Relaxed crystal structures

BaPbAs (P4/nmm), relaxed in r2SCAN:
{"group": "P4/nmm", "origin": 2, "cell": {"a": 4.737, "c": 9.52}, "sites": [["Ba", "2c", 0.25, 0.25, 0.174], ["Pb", "2c", 0.25, 0.25, 0.553], ["As", "2c", 0.25, 0.25, 0.8292]]}

PdZnAs (P-62m), relaxed in r2SCAN:
{"group": "P-62m", "cell": {"a": 6.655, "c": 3.891}, "sites": [["Zn", "3g", 0.5708, 0, 0.5], ["Pd", "3f", 0.2523, 0, 0], ["As", "1b", 0, 0, 0.5], ["As", "2c", "1/3", "2/3", 0]]}

PdZnAs (P-62m), relaxed in r2SCAN:
{"group": "P-62m", "cell": {"a": 6.926, "c": 3.515}, "sites": [["Pd", "3g", 0.6221, 0, 0.5], ["Zn", "3f", 0.2769, 0, 0], ["As", "1b", 0, 0, 0.5], ["As", "2c", "1/3", "2/3", 0]]}

MgCuAs (P-62m), relaxed in r2SCAN:
{"group": "P-62m", "cell": {"a": 6.529, "c": 3.923}, "sites": [["Mg", "3g", 0.5883, 0, 0.5], ["Cu", "3f", 0.2485, 0, 0], ["As", "1b", 0, 0, 0.5], ["As", "2c", "1/3", "2/3", 0]]}

MgCuAs (P63mc), relaxed in r2SCAN:
{"group": "P6_3mc", "cell": {"a": 4.177, "c": 20.793}, "sites": [["As", "2a", 0, 0, 0], ["As", "2b", "1/3", "2/3", 0.1669], ["As", "2b", "1/3", "2/3", 0.8399], ["Cu", "2a", 0, 0, 0.3778], ["Cu", "2b", "1/3", "2/3", 0.0419], ["Cu", "2b", "1/3", "2/3", 0.7136], ["Mg", "2a", 0, 0, 0.124], ["Mg", "2b", "1/3", "2/3", 0.2895], ["Mg", "2b", "1/3", "2/3", 0.4496]]}

LiZnAs (P63mc), relaxed in r2SCAN:
{"group": "P6_3mc", "cell": {"a": 4.135, "c": 6.718}, "sites": [["Li", "2a", 0, 0, 0], ["Zn", "2b", "1/3", "2/3", 0.7887], ["As", "2b", "1/3", "2/3", 0.171]]}

LiZnAs (P63mc), relaxed in r2SCAN:
{"group": "P6_3mc", "cell": {"a": 4.161, "c": 20.425}, "sites": [["As", "2a", 0, 0, 0], ["As", "2b", "1/3", "2/3", 0.1665], ["As", "2b", "1/3", "2/3", 0.8354], ["Zn", "2a", 0, 0, 0.3753], ["Zn", "2b", "1/3", "2/3", 0.0414], ["Zn", "2b", "1/3", "2/3", 0.7094], ["Li", "2a", 0, 0, 0.1252], ["Li", "2b", "1/3", "2/3", 0.2903], ["Li", "2b", "1/3", "2/3", 0.4525]]}
